Relaxed structures from a DFT study of a regular Si-O bond near the interface of HfO2/SiO2 on Si0.75Ge0.25(001) strained to Si

They can include metastable forms and reference structures, such as a clean host or a free molecule. Learned potentials proposed many of the starting structures, and made any amorphous part.

A reaction's end (Ge22H6Hf33O130Si100), relaxed in HSE06:
291
Lattice="10.8885 0 0 0 10.8885 0 1.0626 -0.3853 38.1647" pbc="T T T"
O 2.807 2.812 0.095
O 8.272 8.184 0.134
Si 4.019 3.898 0.221
Si 9.447 9.304 0.198
Si 4.02 9.429 0.234
Si 1.573 1.782 0.342
Si 1.968 7.096 0.295
Si 7.177 7.019 0.395
Si 7.474 1.84 0.494
Si 9.103 3.607 0.47
Ge 2.805 0.094 1.522
Si 0.212 8.179 1.484
Si 8.494 0.095 1.621
Si 5.647 2.821 1.594
Si 3.05 5.555 1.625
Ge 5.542 8.229 1.583
Ge 10.917 2.804 1.744
Ge 8.277 5.43 1.716
Si 4.26 1.425 2.904
Si 9.773 6.84 2.929
Si 1.482 9.573 2.938
Ge 6.969 9.669 2.916
Ge 1.514 4.274 2.956
Si 6.878 4.145 3.107
Si 4.304 6.865 3.082
Si 9.731 1.346 3.152
Si 5.574 0.096 4.324
Ge 2.887 2.794 4.297
Ge 8.352 8.217 4.28
Si 2.873 8.259 4.324
Si 0.226 0.011 4.429
Si 8.306 2.77 4.385
Si 0.162 5.566 4.392
Si 5.618 5.534 4.475
Si 1.548 1.437 5.744
Si 6.927 1.427 5.692
Si 4.208 4.167 5.715
Si 9.69 4.162 5.723
Si 1.52 6.921 5.696
Si 4.241 9.615 5.709
Si 9.684 9.579 5.698
Si 7.004 6.904 5.765
Si 2.924 0.117 7.093
Ge 8.31 0.066 7.058
Ge 5.555 2.779 7.066
Si 11.056 2.804 7.088
Ge 2.859 5.546 7.083
Si 8.369 5.549 7.099
Ge 11.005 8.214 7.087
Si 5.613 8.267 7.092
Si 9.682 1.447 8.429
Ge 6.933 4.205 8.433
Si 4.263 6.895 8.449
Ge 1.493 9.655 8.431
Si 4.237 1.447 8.517
Si 1.496 4.181 8.471
Si 9.678 6.87 8.528
Si 6.956 9.613 8.482
Si 5.639 0.109 9.847
Si 10.984 0.095 9.809
Ge 8.299 2.793 9.819
Si 2.896 2.878 9.824
Si 5.564 5.538 9.838
Ge 2.879 8.256 9.814
Si 8.306 8.259 9.849
Si 11.059 5.525 9.869
Si 1.485 1.492 11.041
Si 4.267 9.637 11.137
Si 9.647 4.181 11.163
Si 1.53 6.895 11.229
Si 6.919 6.889 11.16
Si 9.646 9.637 11.226
Si 6.941 1.474 11.272
Si 4.248 4.206 11.277
Ge 2.906 0.203 12.389
Ge 10.984 2.75 12.459
Ge 5.53 8.219 12.547
Si 11.052 8.275 12.543
Si 8.288 0.111 12.618
Ge 8.28 5.536 12.551
Si 2.928 5.627 12.634
Si 5.61 2.843 12.676
Si 1.595 9.688 13.745
Ge 1.457 4.208 13.798
Si 9.666 6.945 13.886
Si 9.694 1.403 13.972
Si 4.207 1.453 13.962
Ge 6.852 9.655 13.967
Si 6.955 4.206 14.074
Si 4.215 6.963 14.14
Si 2.563 2.637 15.117
Si 0.505 0.281 15.165
Si 10.792 5.344 15.151
Si 8.123 8.107 15.188
Si 3.221 8.86 15.198
Si 4.997 10.516 15.219
Si 8.647 3.047 15.253
Si 5.909 5.885 15.418
O 1.504 1.496 15.617
O 9.724 4.205 15.71
O 7.063 6.986 15.763
H 0.622 5.951 16.289
H 8.809 8.835 16.268
O 3.021 3.452 16.45
H 5.35 -0.01 16.622
O 8.148 2.267 16.606
O 11.148 10.344 16.563
O 2.446 8.744 16.666
O 5.378 5.404 16.886
Si 1.227 9.427 17.501
Si 2.647 3.441 18.018
O 11.17 8.285 18.111
Si 7.947 2.664 18.159
O 6.531 3.45 18.23
O 1.144 4.033 18.269
Si 5.438 4.638 18.296
O 10.144 5.923 18.354
O 8.465 7.892 18.362
O 2.705 1.916 18.515
O 9.3 3.457 18.608
O 3.911 4.224 18.696
H 8.097 8.706 18.721
O 1.881 10.306 18.687
Si 9.966 7.465 18.785
Si 10.572 4.453 18.876
O 7.722 1.373 19.092
Si 2.089 0.801 19.486
O 6.024 5.555 19.51
O 0.629 1.364 19.97
O 6.929 9.912 20.072
Si 7.725 0.414 20.393
O 10.06 7.708 20.377
O 10.715 4.561 20.47
O 9.318 0.138 20.698
O 3.035 0.616 20.772
Si 6.291 5.194 21.066
Si 10.585 0.984 21.215
Hf 5.987 8.643 21.326
O 4.057 8.219 21.408
O 7.805 4.802 21.525
O 5.205 4.09 21.572
O 7.143 1.081 21.74
O 3.136 5.778 21.763
Si 9.478 7.912 21.836
O 6.018 6.562 21.871
O 7.862 8.07 21.996
O 10.108 2.297 22.116
Hf 9.754 4.364 22.109
O 1.55 7.879 22.208
O 2.795 3.166 22.266
Si 3.799 4.412 22.297
Si 3.043 7.315 22.292
O 11.492 0.271 22.367
Hf 3.012 1.064 22.681
O 9.645 6.491 22.661
O 10.028 9.115 22.679
O 5.647 9.94 22.745
O 11.3 4.651 23.368
O 2.869 10.028 23.426
Hf 7.554 6.465 23.47
Hf 0.907 9.275 23.474
Hf 6.612 0.721 23.629
O 4.793 1.633 23.669
O 3.457 7.365 23.941
O 1.669 1.817 23.951
O 3.82 4.611 23.959
O 6.463 4.851 24.046
Hf 10.522 1.534 24.158
O 8.448 1.849 24.185
O 8.871 4.699 24.192
Hf 1.907 3.802 24.418
O 5.954 7.482 24.357
Hf 4.537 9.189 24.447
Hf 10.42 6.018 24.841
O 11.554 7.804 24.894
O 10.832 -0.245 24.957
O 8.677 7.313 24.97
O 6.357 10.081 25.061
Hf 7.505 3.481 25.233
Hf 5.075 5.823 25.188
O 3.871 0.098 25.497
O 11.033 2.962 25.494
O 6.553 1.59 25.632
O 1.371 5.438 25.615
Hf 4.527 2.037 25.876
O 2.751 2.946 26.104
O 5.572 3.883 26.147
Hf 2.151 7.226 26.284
O 3.716 8.608 26.277
O 6.703 6.164 26.558
O 3.732 5.921 26.672
O 8.701 9.683 26.681
O 9.827 5.96 26.763
Hf 6.952 10.582 26.916
Hf 8.329 7.474 26.952
Hf 10.598 10.367 27.01
O 1.551 0.688 27.133
O 7.996 3.659 27.123
O 1.329 9.052 27.139
Hf 3.079 10.347 27.236
O 9.977 1.375 27.273
Hf 0.981 2.621 27.388
O 4.697 0.952 27.628
O 6.539 8.807 27.743
Hf 6.541 4.844 28.115
O 10.002 7.859 28.229
O 7.299 1.083 28.348
O 1.93 6.796 28.288
O 10.42 3.847 28.381
O 2.271 3.704 28.53
Hf 8.913 2.434 28.594
O 4.92 3.687 28.742
Hf 3.43 5.38 28.703
O 8.066 6.088 28.736
Hf 10.001 5.791 28.922
O 5.233 6.376 29.028
O 10.645 10.262 29.076
Hf 0.833 8.435 29.216
O 2.809 9.594 29.18
Hf 5.614 1.829 29.379
O 0.924 1.804 29.573
O 7.317 3.379 29.607
Hf 5.795 8.297 29.577
O 5.444 10.443 29.848
O 3.754 1.451 30.125
O 11.074 6.853 30.327
Hf 2.368 2.901 30.41
O 9.275 1.797 30.482
O 2.897 5.046 30.574
O 7.406 8.153 30.557
Hf 10.898 0.415 30.804
Hf 3.681 10.327 30.776
O 9.552 4.578 30.921
O 4.489 8.445 31.128
O 11.732 9.289 31.11
O 5.86 2.442 31.437
Hf 7.931 3.173 31.6
O 1.948 0.772 31.802
O 1.064 3.618 31.858
Si 10.583 4.429 32.141
Si 7.716 8.34 32.129
O 3.502 3.323 32.264
O 7.074 4.868 32.252
Hf 11.149 7.786 32.349
O 2.404 7.154 32.442
O 9.164 7.763 32.408
O 9.879 0.051 32.498
O 7.473 9.884 32.511
Hf 2.513 5.128 32.65
Si 4.83 2.538 32.693
O 7.797 1.639 32.831
O 11.24 5.734 32.812
O 6.504 7.526 32.936
O 3.221 9.777 32.911
Si 8.403 0.186 33.126
O 4.253 1.052 33.055
O 4.73 5.885 33.132
Si 2.741 0.41 33.193
O 9.747 3.527 33.239
Hf 4.066 7.884 33.155
Si 6.378 5.876 33.264
O 5.429 3.264 34.021
O 11.191 8.681 34.113
O 1.914 0.733 34.499
O 2.426 5.16 34.61
O 8.232 0.01 34.746
O 7.185 5.785 34.674
Si 9.962 3.385 34.899
O 3.415 7.562 35.007
O 11.49 2.843 35.227
O 8.773 2.455 35.432
O 9.619 4.865 35.434
O 9.26 7.424 35.41
O 3.469 2.501 35.49
Si 5.092 2.762 35.547
Si 10.748 8.109 35.542
Si 1.938 1.927 35.602
Si 8.483 6.022 35.626
Si 2.427 6.413 35.623
Si 7.777 1.201 35.733
O 6.167 1.532 35.691
O 11.815 6.955 35.91
O 5.42 3.778 36.778
O 10.794 9.204 36.767
O 1.839 1.252 37.064
O 2.825 5.849 37.095
O 7.858 5.976 37.119
O 8.086 0.76 37.242
H 5.72 9.613 37.183
H 10.664 3.652 37.317
O 3.953 7.956 37.948
